Relaxed point defects in Mg2Cd3TeS4 (I-4m2)

Each is one defect in a periodic cell, named by the atoms that it adds and removes. Nearby atoms may have rearranged, and its site needn't be the most stable one. Unless it was free, the lattice is the bulk crystal's, which may come from another functional.

Sb in place of one Te atom (Cd54Mg36S72SbTe17, charge +1, atomic moments summing to 1.1 μB), relaxed in r2SCAN+rVV10:
180
Lattice="12.6327 12.6327 0 10.5272 2.1054 14.4531 16.8436 -8.4218 0" pbc="T T T"
Cd 8.426 -4.197 0.027
Cd 8.426 0.003 0
Cd 12.616 0.008 0.001
Cd 16.835 -0.003 0.017
Cd 21.077 -0.002 0.013
Cd 12.627 4.211 0.021
Cd 16.836 4.211 0.024
Cd 21.055 4.208 0.019
Cd 12.623 8.419 0
Cd 16.837 8.42 0.012
S 16.845 -6.32 1.421
S 12.621 -2.099 1.433
S 16.841 -2.118 1.441
S 21.075 -2.115 1.431
S 4.246 2.103 1.394
S 8.434 2.109 1.439
S 25.255 2.095 1.418
S 21.049 6.316 1.448
S 25.237 6.318 1.395
S 12.634 10.529 1.434
S 16.858 10.531 1.433
S 8.426 -2.092 1.458
S 12.642 2.102 1.453
S 16.842 2.101 1.455
S 21.054 2.101 1.452
S 8.435 6.31 1.45
S 12.638 6.321 1.452
S 16.837 6.319 1.454
Mg 18.986 -6.32 2.621
Mg 27.341 6.318 2.624
Mg 10.53 -2.096 2.715
Mg 14.725 -2.087 2.675
Mg 18.965 -2.098 2.665
Mg 23.17 -2.112 2.704
Mg 6.327 2.104 2.692
Mg 10.534 2.117 2.709
Mg 14.741 2.104 2.726
Mg 18.947 2.091 2.716
Mg 23.165 2.105 2.702
Mg 27.36 2.095 2.664
Mg 10.537 6.327 2.717
Mg 14.736 6.32 2.726
Mg 18.944 6.309 2.713
Mg 23.159 6.32 2.696
Mg 14.752 10.512 2.671
Mg 18.95 10.525 2.712
S 14.698 -4.219 3.905
S 18.989 -4.225 3.902
S 27.329 4.222 3.902
S 31.615 4.219 3.906
S 23.154 -4.22 3.976
S 6.303 0.006 3.976
S 10.526 0.013 3.981
S 14.742 -0.015 3.989
S 18.945 -0.028 3.977
S 23.164 -0.001 3.967
S 27.378 0.027 3.979
S 10.532 4.224 3.985
S 14.74 4.211 3.994
S 18.95 4.197 3.98
S 23.174 4.218 3.969
S 14.741 8.44 3.987
S 18.954 8.415 3.98
S 23.174 8.419 3.975
Cd 16.844 -4.331 5.216
Cd 29.471 4.327 5.221
Cd 21.057 -4.212 5.415
Cd 16.848 -0.173 5.431
Cd 8.418 0.005 5.417
Cd 21.061 0.001 5.414
Cd 25.264 -0.005 5.417
Cd 12.63 0.065 5.432
Cd 16.848 4.1 5.441
Cd 8.424 4.21 5.419
Cd 21.059 4.212 5.413
Cd 25.264 4.21 5.42
Cd 12.634 4.319 5.443
Cd 16.851 8.359 5.433
Cd 21.059 8.421 5.419
Cd 25.265 8.452 5.424
Cd 12.634 8.592 5.425
Cd 16.841 12.599 5.419
Te 20.85 -6.33 7.232
Te 16.844 -2.342 7.22
Te 12.646 -2.071 7.221
Te 21.071 -2.111 7.223
Te 25.284 -2.108 7.231
Te 16.804 1.957 7.224
Te 8.279 2.11 7.238
Te 21.033 2.104 7.225
Te 25.259 2.107 7.226
Te 12.555 2.183 7.231
Te 29.46 2.336 7.221
Te 16.92 6.239 7.225
Te 21.198 6.316 7.231
Te 25.476 6.33 7.233
Sb 29.475 6.316 7.228
Te 12.674 6.463 7.223
Te 16.844 10.491 7.221
Te 21.054 10.528 7.225
Cd 23.001 -6.312 9.039
Cd 14.735 -2.112 9.041
Cd 18.969 -2.11 9.034
Cd 23.177 -2.103 9.036
Cd 27.404 -2.103 9.032
Cd 10.418 2.11 9.021
Cd 14.679 2.106 9.02
Cd 18.92 2.108 9.027
Cd 23.142 2.105 9.036
Cd 27.351 2.11 9.041
Cd 31.585 2.109 9.037
Cd 14.797 6.316 9.018
Cd 19.056 6.315 9.012
Cd 23.319 6.315 9.037
Cd 18.95 10.526 9.031
Cd 23.167 10.531 9.034
Cd 27.475 6.315 9.219
Cd 31.477 6.316 9.218
S 23.139 -4.212 10.483
S 14.739 -0.007 10.47
S 18.944 -0.01 10.468
S 23.163 0.001 10.483
S 27.383 0.013 10.479
S 10.522 4.216 10.475
S 14.742 4.212 10.465
S 18.964 4.211 10.466
S 23.185 4.214 10.481
S 31.573 4.175 10.55
S 14.742 8.427 10.47
S 18.969 8.417 10.467
S 23.189 8.42 10.476
S 31.577 8.453 10.548
S 18.928 12.636 10.477
S 23.151 12.64 10.474
S 27.378 4.178 10.552
S 27.38 8.453 10.551
Mg 25.259 -4.212 11.74
Mg 12.628 0.002 11.74
Mg 16.844 0.004 11.747
Mg 21.051 0.005 11.744
Mg 25.271 0.002 11.747
Mg 12.637 4.207 11.736
Mg 16.855 4.214 11.733
Mg 21.065 4.218 11.743
Mg 16.859 8.417 11.732
Mg 21.071 8.415 11.74
Mg 21.046 12.633 11.739
Mg 21.066 -4.198 11.791
Mg 29.486 -0.005 11.752
Mg 25.254 4.201 11.795
Mg 29.476 4.181 11.828
Mg 33.7 4.196 11.785
Mg 25.255 8.431 11.794
Mg 29.48 8.448 11.826
S 21.045 -2.087 13.023
S 25.266 -2.106 13.002
S 29.48 -2.112 13.004
S 12.64 2.105 13.002
S 16.86 2.109 12.996
S 21.052 2.111 13.002
S 25.262 2.091 13.032
S 33.696 2.086 13.016
S 16.859 6.318 12.995
S 21.065 6.318 13.012
S 25.263 6.316 13.032
S 29.472 6.314 13.036
S 33.677 6.312 13.018
S 37.899 6.315 13.003
S 21.057 10.524 12.999
S 25.261 10.544 13.025
S 29.478 10.556 13.047
S 29.481 2.074 13.054
Cd 23.161 -2.086 14.438
Cd 27.373 -2.106 14.436
Cd 10.533 2.098 14.433
Cd 14.755 2.093 14.428
Cd 14.754 6.322 14.425
Cd 18.956 6.317 14.448
Cd 35.793 6.304 14.437
Cd 18.96 10.503 14.449

Sb in place of one Te atom (Cd54Mg36S72SbTe17, atomic moments summing to 0.6 μB), relaxed in r2SCAN+rVV10:
180
Lattice="12.6327 12.6327 0 10.5272 2.1054 14.4531 16.8436 -8.4218 0" pbc="T T T"
Cd 16.846 -8.419 0.004
Cd 8.428 -4.211 0.003
Cd 16.839 -4.212 0.004
Cd 4.214 0 0
Cd 8.422 0 0
Cd 16.84 0.002 -0.001
Cd 21.053 -0.002 0.003
Cd 8.421 4.211 0.001
Cd 12.629 4.21 0.002
Cd 25.268 4.207 0.002
Cd 8.43 8.416 0.014
Cd 12.624 8.424 0.006
S 16.844 -6.315 1.438
S 8.425 -2.104 1.437
S 12.622 -2.095 1.418
S 16.838 -2.103 1.434
S 21.051 -2.107 1.441
S 4.219 2.111 1.427
S 8.424 2.106 1.436
S 12.633 2.105 1.436
S 16.845 2.108 1.434
S 21.058 2.105 1.438
S 25.272 2.104 1.442
S 8.423 6.309 1.446
S 12.632 6.315 1.437
S 16.843 6.315 1.434
S 21.054 6.312 1.434
S 25.261 6.313 1.43
S 12.636 10.528 1.437
S 16.858 10.517 1.422
Mg 18.958 -6.306 2.691
Mg 10.528 -2.106 2.699
Mg 14.725 -2.085 2.678
Mg 18.942 -2.109 2.7
Mg 23.156 -2.108 2.703
Mg 6.318 2.107 2.698
Mg 10.528 2.106 2.699
Mg 14.74 2.109 2.697
Mg 18.95 2.105 2.698
Mg 23.164 2.107 2.701
Mg 27.379 2.112 2.705
Mg 10.529 6.317 2.704
Mg 14.738 6.316 2.699
Mg 18.949 6.317 2.697
Mg 23.16 6.315 2.697
Mg 27.365 6.311 2.694
Mg 14.753 10.51 2.679
Mg 18.953 10.53 2.699
S 14.682 -4.193 3.921
S 31.639 4.199 3.918
S 18.915 -4.21 3.97
S 23.147 -4.214 3.974
S 6.326 0.004 3.97
S 10.531 0.001 3.966
S 14.739 0.005 3.968
S 18.948 -0.001 3.965
S 23.16 0 3.968
S 27.373 0.003 3.967
S 10.523 4.21 3.97
S 14.738 4.212 3.968
S 18.954 4.212 3.967
S 23.174 4.213 3.973
S 27.403 4.215 3.971
S 14.736 8.42 3.969
S 18.945 8.423 3.965
S 23.151 8.421 3.968
Cd 16.751 -4.278 5.385
Cd 21.024 -4.209 5.406
Cd 8.428 -0.002 5.417
Cd 12.634 -0.002 5.416
Cd 16.846 -0.027 5.419
Cd 21.052 -0.002 5.417
Cd 25.267 0.003 5.416
Cd 8.413 4.215 5.416
Cd 12.63 4.222 5.416
Cd 16.846 4.205 5.414
Cd 21.063 4.207 5.414
Cd 25.296 4.21 5.408
Cd 29.571 4.295 5.381
Cd 16.843 8.431 5.418
Cd 21.048 8.427 5.415
Cd 25.252 8.411 5.425
Cd 12.63 8.46 5.423
Cd 16.858 12.651 5.427
Te 20.988 -6.301 7.241
Te 16.855 -2.162 7.215
Te 12.639 -2.107 7.227
Te 21.055 -2.107 7.226
Te 25.265 -2.103 7.227
Te 8.397 2.105 7.228
Te 12.623 2.112 7.224
Te 16.841 2.086 7.225
Te 21.055 2.105 7.225
Te 25.264 2.104 7.227
Te 29.466 2.171 7.212
Te 12.633 6.342 7.224
Te 16.851 6.312 7.225
Te 21.078 6.318 7.226
Te 25.329 6.307 7.237
Sb 29.476 6.319 7.219
Te 16.837 10.532 7.227
Te 21.054 10.529 7.229
Cd 23.127 -6.317 9.034
Cd 14.755 -2.095 9.027
Cd 18.95 -2.138 9.046
Cd 23.158 -2.108 9.037
Cd 27.368 -2.096 9.038
Cd 10.518 2.108 9.039
Cd 14.735 2.107 9.036
Cd 18.953 2.095 9.038
Cd 23.161 2.106 9.036
Cd 27.373 2.133 9.043
Cd 31.565 2.089 9.025
Cd 14.74 6.312 9.036
Cd 18.958 6.313 9.037
Cd 23.191 6.315 9.032
Cd 18.941 10.525 9.034
Cd 23.165 10.529 9.036
Cd 31.498 6.218 9.073
Cd 27.45 6.405 9.069
S 23.159 -4.214 10.488
S 14.741 0.007 10.485
S 18.949 -0.015 10.48
S 23.162 0 10.485
S 27.373 0.014 10.48
S 10.528 4.216 10.485
S 14.739 4.21 10.487
S 18.95 4.206 10.482
S 23.163 4.213 10.486
S 27.373 4.242 10.483
S 31.598 4.151 10.536
S 14.735 8.413 10.484
S 18.946 8.42 10.484
S 23.156 8.421 10.484
S 31.583 8.386 10.483
S 27.356 8.475 10.533
S 18.954 12.631 10.485
S 23.163 12.635 10.486
Mg 21.051 -4.222 11.753
Mg 25.266 -4.211 11.755
Mg 12.636 0.003 11.757
Mg 16.847 -0.001 11.754
Mg 21.054 -0.005 11.751
Mg 25.268 0.003 11.753
Mg 29.475 -0.001 11.756
Mg 12.633 4.212 11.756
Mg 16.846 4.21 11.754
Mg 21.055 4.212 11.751
Mg 25.271 4.219 11.751
Mg 29.469 4.202 11.761
Mg 33.708 4.192 11.777
Mg 16.842 8.419 11.754
Mg 21.05 8.42 11.753
Mg 25.246 8.433 11.774
Mg 29.485 8.425 11.758
Mg 21.059 12.633 11.756
S 21.054 -2.112 13.011
S 25.265 -2.103 13.016
S 29.472 -2.106 13.019
S 12.634 2.108 13.019
S 16.846 2.105 13.015
S 21.049 2.105 13.009
S 25.264 2.112 13.013
S 29.472 2.099 13.025
S 33.698 2.089 13.036
S 16.845 6.315 13.016
S 21.052 6.316 13.017
S 25.261 6.321 13.021
S 29.477 6.314 13.015
S 33.691 6.306 13.02
S 37.9 6.316 13.02
S 21.052 10.525 13.016
S 25.256 10.538 13.03
S 29.487 10.529 13.018
Cd 23.155 2.114 14.441
Cd 27.373 6.318 14.448
Cd 31.581 6.312 14.45
Cd 27.377 10.52 14.443
Cd 23.158 -2.106 14.451
Cd 31.581 -2.101 14.45

P in place of one S atom (Cd27Mg18PS35Te9, charge +1), loosely relaxed in r2SCAN+rVV10:
90
Lattice="12.6327 0 0 0 12.6327 0 6.3163 6.3163 14.4531" pbc="T T T"
Cd 8.439 4.174 0.029
Cd 8.407 8.395 0.047
Cd 8.4 12.503 0.078
S 8.452 2.031 1.413
S 4.214 2.06 1.408
S 12.625 2.104 1.411
S 4.19 6.286 1.413
S 12.608 6.323 1.408
S 12.508 10.569 1.388
S 8.41 6.286 1.464
S 4.172 10.489 1.488
S 8.271 10.423 1.596
Mg 6.338 1.957 2.636
Mg 2.1 2.097 2.649
Mg 2.083 6.335 2.647
Mg 1.98 10.637 2.6
Mg 10.537 2.073 2.698
Mg 6.287 6.146 2.695
Mg 10.524 6.29 2.706
Mg 10.456 10.499 2.737
Mg 6.17 10.454 2.905
S 1.884 8.514 3.808
S 6.424 4.027 3.887
S 2.099 4.219 3.887
S 10.577 4.183 3.967
S 10.491 8.387 3.991
S 10.491 12.611 3.983
S 2.09 12.67 3.984
S 6.26 12.592 4.058
P 6.141 7.997 4.458
Cd 4.267 4.333 5.175
Cd 3.855 9.13 5.152
Cd 8.468 4.145 5.406
Cd 12.683 4.156 5.396
Cd 12.556 8.469 5.445
Cd 12.603 12.635 5.409
Cd 8.436 8.348 5.504
Cd 8.407 12.578 5.461
Cd 4.16 12.954 5.484
Te 4.862 6.788 6.388
Te 13.001 6.311 7.177
Te 8.403 14.694 7.247
Te 12.583 14.73 7.234
Te 4.167 15.116 7.243
Te 8.753 6.206 7.272
Te 8.424 10.477 7.287
Te 12.575 10.543 7.253
Te 4.165 10.815 7.293
Cd 6.493 6.365 8.866
Cd 10.853 6.277 9.046
Cd 14.671 10.586 9.045
Cd 14.697 14.712 9.008
Cd 6.285 14.75 9.027
Cd 6.315 10.53 9.059
Cd 10.506 10.516 9.114
Cd 10.495 14.709 9.068
Cd 14.618 6.323 9.354
S 6.298 8.377 10.435
S 6.289 16.931 10.388
S 10.586 8.372 10.499
S 14.763 8.492 10.529
S 10.516 12.628 10.535
S 6.275 12.659 10.483
S 14.715 12.666 10.512
S 10.571 16.824 10.498
S 14.752 16.788 10.536
Mg 8.43 8.38 11.71
Mg 8.406 16.868 11.687
Mg 12.643 8.43 11.832
Mg 16.875 8.414 11.793
Mg 8.385 12.639 11.758
Mg 12.619 12.631 11.796
Mg 16.821 12.648 11.777
Mg 12.629 16.79 11.816
Mg 16.885 16.843 11.765
S 8.416 6.297 13.009
S 12.652 6.282 13.032
S 16.783 6.298 13.025
S 8.402 10.497 12.967
S 16.842 10.53 13.015
S 8.386 14.771 12.986
S 16.814 14.754 13.036
S 12.64 10.53 13.057
S 12.617 14.714 13.075
Cd 18.917 6.343 14.404
Cd 6.32 10.53 14.441
Cd 10.49 10.493 14.429
Cd 10.474 14.725 14.449
Cd 10.526 18.893 14.445
Cd 18.93 14.755 14.451

P in place of one S atom (Cd27Mg18PS35Te9, charge +3), loosely relaxed in r2SCAN+rVV10:
90
Lattice="12.6327 0 0 0 12.6327 0 6.3163 6.3163 14.4531" pbc="T T T"
Cd 8.433 4.207 0.034
Cd 8.415 8.371 0.014
S 4.216 2.062 1.406
S 8.463 2.052 1.397
S 12.625 2.106 1.391
S 4.17 6.297 1.428
S 12.581 6.337 1.418
S 4.158 10.494 1.446
S 12.535 10.566 1.395
S 8.373 6.313 1.497
S 8.362 10.472 1.486
Mg 6.351 1.983 2.595
Mg 2.091 2.094 2.614
Mg 2.053 6.334 2.636
Mg 1.996 10.627 2.609
Mg 6.249 10.799 2.554
Mg 10.547 2.092 2.664
Mg 6.246 6.104 2.682
Mg 10.501 6.317 2.703
Mg 10.484 10.518 2.719
S 1.887 8.503 3.833
S 6.405 4.007 3.902
S 2.058 4.21 3.87
S 10.577 4.197 3.949
S 10.425 8.415 4.011
S 10.517 12.632 3.968
S 2.104 12.672 3.967
S 6.288 12.643 4.07
P 6.086 7.749 4.689
Cd 4.206 4.198 5.12
Cd 3.853 8.976 5.204
Cd 8.481 4.127 5.334
Cd 12.66 4.19 5.394
Cd 12.52 8.489 5.418
Cd 8.456 12.609 5.414
Cd 12.63 12.675 5.369
Cd 8.396 8.334 5.529
Cd 4.148 12.902 5.455
Te 4.858 6.575 6.523
Te 12.965 6.343 7.178
Te 12.569 10.582 7.232
Te 12.593 14.743 7.227
Te 8.719 6.145 7.3
Te 8.426 10.499 7.282
Te 4.151 10.736 7.266
Te 8.428 14.712 7.266
Te 4.171 15.043 7.254
Cd 6.493 6.345 8.992
Cd 14.684 14.718 9.048
Cd 10.85 6.269 9.081
Cd 6.286 10.538 9.1
Cd 14.645 10.578 9.088
Cd 6.291 14.729 9.064
Cd 10.536 14.735 9.118
Cd 10.528 10.522 9.162
Cd 14.597 6.333 9.363
S 6.309 8.403 10.449
S 6.312 16.886 10.419
S 10.579 8.378 10.497
S 14.756 8.497 10.536
S 6.287 12.647 10.491
S 10.516 12.636 10.534
S 14.72 12.66 10.509
S 10.585 16.832 10.525
S 14.757 16.799 10.53
Mg 8.436 8.405 11.738
Mg 8.423 16.853 11.723
Mg 12.636 8.443 11.847
Mg 16.875 8.442 11.799
Mg 8.394 12.64 11.784
Mg 12.623 12.629 11.804
Mg 16.826 12.646 11.787
Mg 12.65 16.799 11.836
Mg 16.886 16.833 11.769
S 8.404 6.306 12.988
S 12.651 6.296 13.032
S 16.83 6.31 12.974
S 8.403 10.511 12.987
S 16.834 10.545 13.025
S 16.823 14.747 13.026
S 8.39 14.762 12.999
S 12.635 10.541 13.066
S 12.624 14.713 13.065
Cd 18.924 6.338 14.406
Cd 10.49 10.502 14.437
Cd 18.944 10.547 14.446
Cd 10.487 14.703 14.427
Cd 10.499 18.924 14.402
Cd 14.774 18.891 14.443
Cd 18.929 14.758 14.45

P in place of one S atom (Cd27Mg18PS35Te9, charge +2, atomic moments summing to 0.6 μB), relaxed in r2SCAN+rVV10:
90
Lattice="12.6327 0 0 0 12.6327 0 6.3163 6.3163 14.4531" pbc="T T T"
Cd 8.438 4.175 0.024
Cd 8.409 8.392 0.04
Cd 8.402 12.507 0.068
S 8.454 2.032 1.408
S 4.213 2.06 1.408
S 12.627 2.103 1.409
S 4.192 6.288 1.419
S 12.612 6.325 1.405
S 12.512 10.57 1.387
S 8.409 6.287 1.465
S 4.169 10.488 1.485
S 8.278 10.425 1.588
Mg 6.339 1.955 2.617
Mg 2.099 2.099 2.639
Mg 2.081 6.335 2.643
Mg 1.982 10.636 2.593
Mg 10.539 2.074 2.68
Mg 6.288 6.135 2.683
Mg 10.528 6.292 2.688
Mg 10.46 10.503 2.72
Mg 6.176 10.476 2.866
S 1.887 8.515 3.812
S 6.419 4.018 3.888
S 2.092 4.219 3.885
S 10.586 4.184 3.955
S 10.496 8.39 3.984
S 10.497 12.614 3.979
S 2.096 12.67 3.978
S 6.255 12.594 4.056
P 6.133 7.977 4.48
Cd 4.254 4.325 5.159
Cd 3.84 9.113 5.17
Cd 8.478 4.141 5.354
Cd 12.682 4.163 5.393
Cd 12.559 8.468 5.439
Cd 8.407 12.595 5.414
Cd 12.615 12.653 5.386
Cd 8.442 8.335 5.455
Cd 4.154 12.963 5.47
Te 4.868 6.776 6.397
Te 12.995 6.313 7.18
Te 12.572 10.565 7.245
Te 12.583 14.725 7.232
Te 4.168 15.117 7.244
Te 8.745 6.188 7.277
Te 8.417 10.481 7.279
Te 4.155 10.811 7.29
Te 8.416 14.699 7.265
Cd 6.477 6.364 8.888
Cd 14.693 14.712 9.026
Cd 10.867 6.269 9.063
Cd 6.29 10.537 9.097
Cd 10.521 10.508 9.144
Cd 14.661 10.581 9.077
Cd 6.268 14.745 9.05
Cd 10.526 14.722 9.101
Cd 14.612 6.318 9.362
S 6.301 8.382 10.436
S 6.294 16.927 10.388
S 10.582 8.366 10.499
S 14.758 8.489 10.53
S 10.511 12.626 10.533
S 6.278 12.66 10.493
S 14.715 12.664 10.515
S 10.571 16.831 10.511
S 14.751 16.786 10.537
Mg 8.431 8.383 11.729
Mg 8.405 16.868 11.705
Mg 12.64 8.428 11.842
Mg 16.871 8.413 11.799
Mg 8.389 12.642 11.777
Mg 12.618 12.63 11.804
Mg 16.819 12.647 11.791
Mg 12.634 16.789 11.828
Mg 16.885 16.844 11.769
S 8.413 6.299 13.012
S 12.648 6.282 13.033
S 16.785 6.298 13.02
S 8.404 10.5 12.971
S 16.843 10.528 13.014
S 8.389 14.772 12.992
S 16.816 14.756 13.034
S 12.638 10.53 13.057
S 12.617 14.711 13.075
Cd 18.914 6.344 14.404
Cd 6.32 10.53 14.441
Cd 10.492 10.495 14.433
Cd 10.478 14.722 14.449
Cd 10.523 18.895 14.444
Cd 18.931 14.756 14.451

P in place of one S atom (Cd54Mg36PS71Te18, charge -1), relaxed in r2SCAN+rVV10:
180
Lattice="12.6327 12.6327 0 10.5272 2.1054 14.4531 16.8436 -8.4218 0" pbc="T T T"
Cd 12.626 -4.206 0.005
Cd 16.839 -4.219 0.002
Cd 12.631 0.002 0.003
Cd 25.261 0.003 0
Cd 8.423 4.219 -0.001
Cd 12.642 4.213 0.005
Cd 25.251 4.212 0.009
Cd 12.632 8.418 0.001
Cd 12.626 12.625 0.005
Cd 16.861 4.216 0.056
Cd 21.038 4.215 0.054
S 16.844 -6.323 1.44
S 8.424 -2.086 1.43
S 12.633 -2.102 1.446
S 16.842 -2.118 1.435
S 21.054 -2.116 1.432
S 4.209 2.108 1.436
S 8.419 2.113 1.437
S 12.627 2.104 1.44
S 16.815 2.063 1.405
S 21.086 2.061 1.402
S 25.271 2.103 1.439
S 8.415 6.321 1.441
S 12.625 6.321 1.441
S 25.271 6.323 1.439
S 16.815 6.369 1.404
S 21.086 6.369 1.401
S 12.637 10.522 1.443
S 16.843 10.544 1.431
Mg 18.949 -6.324 2.703
Mg 10.523 -2.108 2.709
Mg 14.742 -2.095 2.711
Mg 18.948 -2.124 2.703
Mg 23.152 -2.091 2.707
Mg 6.315 2.119 2.701
Mg 10.525 2.108 2.703
Mg 14.741 2.121 2.71
Mg 18.951 2.065 2.67
Mg 23.157 2.12 2.71
Mg 27.372 2.106 2.706
Mg 10.523 6.32 2.705
Mg 14.741 6.31 2.709
Mg 23.157 6.309 2.71
Mg 27.37 6.319 2.707
Mg 18.951 6.369 2.67
Mg 14.745 10.519 2.708
Mg 18.951 10.555 2.699
P 18.949 4.217 3.828
S 14.735 -4.207 3.973
S 18.943 -4.226 3.973
S 23.149 -4.201 3.969
S 6.316 0.023 3.974
S 10.528 0.003 3.973
S 14.746 0.008 3.978
S 18.948 -0.041 3.969
S 23.151 0.007 3.979
S 27.371 0.002 3.977
S 10.511 4.214 3.971
S 14.713 4.216 3.98
S 23.184 4.215 3.98
S 27.383 4.213 3.972
S 31.588 4.207 3.972
S 14.745 8.422 3.981
S 23.151 8.423 3.979
S 18.948 8.475 3.971
Cd 16.977 4.223 5.287
Cd 20.92 4.213 5.289
Cd 16.837 -4.188 5.43
Cd 21.047 -4.194 5.426
Cd 8.424 -0.014 5.425
Cd 12.642 0.007 5.42
Cd 25.255 0.013 5.42
Cd 16.862 0.072 5.437
Cd 21.034 0.06 5.437
Cd 8.412 4.214 5.42
Cd 12.632 4.213 5.414
Cd 25.263 4.214 5.418
Cd 29.482 4.215 5.425
Cd 12.642 8.416 5.423
Cd 16.862 8.377 5.438
Cd 21.035 8.368 5.439
Cd 25.253 8.419 5.423
Cd 16.846 12.628 5.431
Te 21.05 -6.309 7.232
Te 12.635 -2.102 7.231
Te 16.846 -2.068 7.222
Te 21.045 -2.078 7.222
Te 25.253 -2.101 7.229
Te 8.412 2.102 7.226
Te 12.631 2.109 7.233
Te 25.269 2.109 7.237
Te 29.482 2.106 7.233
Te 16.823 2.174 7.227
Te 21.08 2.163 7.228
Te 12.628 6.314 7.235
Te 16.818 6.271 7.228
Te 21.077 6.261 7.227
Te 25.266 6.318 7.238
Te 29.479 6.327 7.232
Te 16.846 10.513 7.229
Te 21.053 10.507 7.226
Cd 23.155 -6.318 9.042
Cd 14.746 -2.103 9.037
Cd 18.946 -2.097 9.039
Cd 23.143 -2.108 9.037
Cd 27.362 -2.106 9.035
Cd 10.522 2.107 9.033
Cd 14.748 2.105 9.038
Cd 18.952 2.112 8.998
Cd 23.154 2.109 9.045
Cd 27.374 2.109 9.044
Cd 31.59 2.11 9.044
Cd 14.743 6.323 9.041
Cd 18.949 6.319 8.998
Cd 23.149 6.325 9.046
Cd 27.371 6.321 9.046
Cd 31.58 6.323 9.048
Cd 18.951 10.524 9.038
Cd 23.156 10.524 9.037
S 23.155 -4.213 10.491
S 14.729 0.001 10.491
S 18.95 0.013 10.479
S 23.166 -0.006 10.484
S 27.369 -0.004 10.489
S 10.517 4.211 10.49
S 14.728 4.214 10.496
S 18.954 4.216 10.481
S 23.174 4.216 10.5
S 27.379 4.214 10.497
S 31.58 4.216 10.495
S 14.736 8.428 10.495
S 18.959 8.418 10.48
S 23.17 8.431 10.5
S 27.377 8.428 10.494
S 31.58 8.43 10.494
S 18.943 12.633 10.491
S 23.145 12.637 10.484
Mg 12.62 0.011 11.742
Mg 16.845 0.015 11.737
Mg 21.056 0.017 11.736
Mg 25.262 -0.01 11.749
Mg 16.849 4.216 11.736
Mg 21.056 4.22 11.745
Mg 16.855 8.412 11.736
Mg 21.05 -4.211 11.765
Mg 25.258 -4.216 11.759
Mg 29.474 -0.005 11.752
Mg 12.625 4.211 11.752
Mg 25.273 4.219 11.77
Mg 29.479 4.218 11.776
Mg 33.684 4.218 11.765
Mg 21.058 8.42 11.751
Mg 25.273 8.42 11.767
Mg 29.478 8.425 11.773
Mg 21.046 12.631 11.758
S 21.07 -2.085 12.992
S 25.262 -2.111 13.019
S 29.472 -2.109 13.018
S 12.623 2.109 13.017
S 16.842 2.116 13.01
S 21.056 2.114 13.012
S 25.249 2.092 13
S 29.475 2.094 13.01
S 33.703 2.092 12.992
S 16.846 6.315 13.013
S 21.058 6.32 13.022
S 25.279 6.321 13.034
S 29.477 6.322 13.034
S 33.674 6.319 13.028
S 37.89 6.313 13.024
S 21.052 10.526 13.017
S 25.247 10.544 12.998
S 29.477 10.551 13.003
Cd 18.963 -2.076 14.425
Cd 14.737 2.113 14.444
Cd 18.95 2.119 14.444
Cd 27.356 2.084 14.433
Cd 31.598 2.084 14.427
Cd 14.74 6.314 14.446
Cd 27.358 10.555 14.425

As in place of one Te atom (AsCd27Mg18S36Te8, charge +1), relaxed in r2SCAN+rVV10:
90
Lattice="12.6327 0 0 0 12.6327 0 6.3163 6.3163 14.4531" pbc="T T T"
Cd 4.195 4.2 0.046
Cd 8.44 4.207 0.023
Cd 4.235 8.425 0.004
Cd 4.195 12.646 0.044
Cd 8.439 12.638 0.023
Cd 8.414 8.422 0.052
S 12.597 2.104 1.386
S 4.222 6.327 1.442
S 12.608 6.339 1.391
S 4.22 10.521 1.442
S 12.608 10.505 1.39
S 4.196 2.106 1.477
S 8.409 2.106 1.467
S 8.403 6.303 1.471
S 8.404 10.542 1.471
Mg 2.081 6.375 2.639
Mg 2.08 10.474 2.64
Mg 2.053 2.107 2.652
Mg 6.304 2.109 2.724
Mg 10.524 2.105 2.697
Mg 6.301 6.296 2.748
Mg 10.53 6.313 2.698
Mg 10.531 10.531 2.698
Mg 6.301 10.551 2.746
S 2.024 4.258 3.839
S 2.019 12.591 3.84
S 10.524 4.204 3.977
S 2.115 8.424 3.981
S 6.307 8.424 3.988
S 10.528 8.422 3.958
S 10.524 12.639 3.977
S 6.263 4.178 4.06
S 6.262 12.671 4.056
Cd 4.053 4.256 5.344
Cd 4.052 12.612 5.34
Cd 8.422 4.234 5.423
Cd 12.639 4.196 5.413
Cd 8.428 8.425 5.403
Cd 12.629 8.434 5.402
Cd 8.42 12.618 5.421
Cd 12.636 12.676 5.418
Cd 4.214 8.436 5.454
As 13.102 14.754 6.966
Te 3.196 14.747 7.064
Te 4.233 6.277 7.235
Te 8.447 6.322 7.234
Te 12.627 6.309 7.205
Te 8.438 10.526 7.234
Te 4.227 10.589 7.236
Te 12.625 10.554 7.205
Te 8.755 14.74 7.253
Cd 6.35 6.339 9.027
Cd 10.559 6.32 9.046
Cd 14.723 6.343 9.002
Cd 6.343 10.483 9.027
Cd 10.555 10.51 9.046
Cd 14.719 10.488 8.999
Cd 11.067 14.73 8.965
Cd 6.833 14.728 9.231
Cd 14.361 14.729 9.488
S 10.601 12.662 10.44
S 10.601 16.802 10.437
S 6.316 8.413 10.502
S 10.536 8.417 10.494
S 14.729 8.418 10.482
S 6.346 12.62 10.475
S 6.344 16.84 10.472
S 14.696 12.529 10.57
S 14.696 16.934 10.566
Mg 8.491 12.619 11.748
Mg 8.491 16.847 11.744
Mg 8.434 8.417 11.76
Mg 12.634 8.419 11.771
Mg 16.83 8.418 11.754
Mg 16.853 12.633 11.762
Mg 16.851 16.832 11.76
Mg 12.604 12.568 11.856
Mg 12.603 16.901 11.851
S 8.442 6.305 13.008
S 16.84 6.307 13.002
S 8.443 10.528 13.009
S 16.841 10.528 13.005
S 8.448 14.735 12.988
S 12.654 14.736 13.014
S 16.809 14.733 13.001
S 12.623 6.355 13.081
S 12.623 10.481 13.084
Cd 6.32 10.538 14.433
Cd 6.309 14.738 14.393
Cd 6.319 18.936 14.429
